Relaxed surfaces of Ba3V2O8 (R-3m)

Miller indices refer to the conventional cell with roughly a = 5.8 Å, c = 21.3 Å. A slab's termination, or an adsorbate's site, needn't be the most stable one. Unless it was free, the lattice is the bulk crystal's, which may come from another functional.

A (0001) slab with H2O added as an adsorbate (Ba6H2O17V4), relaxed in r2SCAN with the first 18 atoms held:
29
Lattice="5.7897 0 0 -2.8949 5.014 0 0 0 28.3884" pbc="T T F"
Ba 0 0 6.797
O 2.895 0.071 7.23
O 1.509 2.472 7.23
O 4.281 2.472 7.23
V 2.895 1.671 7.825
O 0 0 9.252
Ba 0 3.343 9.337
O 2.895 1.671 9.536
V 0 0 10.966
O 0 1.61 11.54
O -1.501 4.209 11.54
O 1.501 4.209 11.54
Ba 2.895 1.671 12.115
Ba 0 3.343 13.773
O 1.394 0.805 14.348
O 4.396 0.805 14.348
O 2.895 3.404 14.348
V 0 0 14.923
O -0.085 3.358 16.344
Ba 2.926 1.655 16.521
O 5.77 0.013 16.632
V -0.021 3.335 18.045
O 1.423 2.59 18.592
O -1.364 2.507 18.676
O 0.008 4.933 18.655
Ba 2.81 4.962 19.174
H 1.738 1.901 20.191
H 2.484 0.632 20.335
O 1.851 1.174 20.842

A (0001) slab with H2O added as an adsorbate (Ba6H2O17V4), relaxed in HSE06+D4 with the first 18 atoms held:
29
Lattice="5.7897 0 0 -2.8949 5.014 0 0 0 28.3884" pbc="T T F"
Ba 0 0 6.797
O 2.895 0.071 7.23
O 1.509 2.472 7.23
O 4.281 2.472 7.23
V 2.895 1.671 7.825
O 0 0 9.252
Ba 0 3.343 9.337
O 2.895 1.671 9.536
V 0 0 10.966
O 0 1.61 11.54
O -1.501 4.209 11.54
O 1.501 4.209 11.54
Ba 2.895 1.671 12.115
Ba 0 3.343 13.773
O 1.394 0.805 14.348
O 4.396 0.805 14.348
O 2.895 3.404 14.348
V 0 0 14.923
O -0.075 3.322 16.313
Ba 2.933 1.681 16.489
O 5.767 0.003 16.61
V -0.02 3.333 17.996
O 1.416 2.607 18.549
O -1.353 2.518 18.625
O 0.021 4.93 18.576
Ba 2.777 4.952 19.128
H 1.719 1.881 20.138
H 2.46 0.605 20.207
O 1.837 1.125 20.747
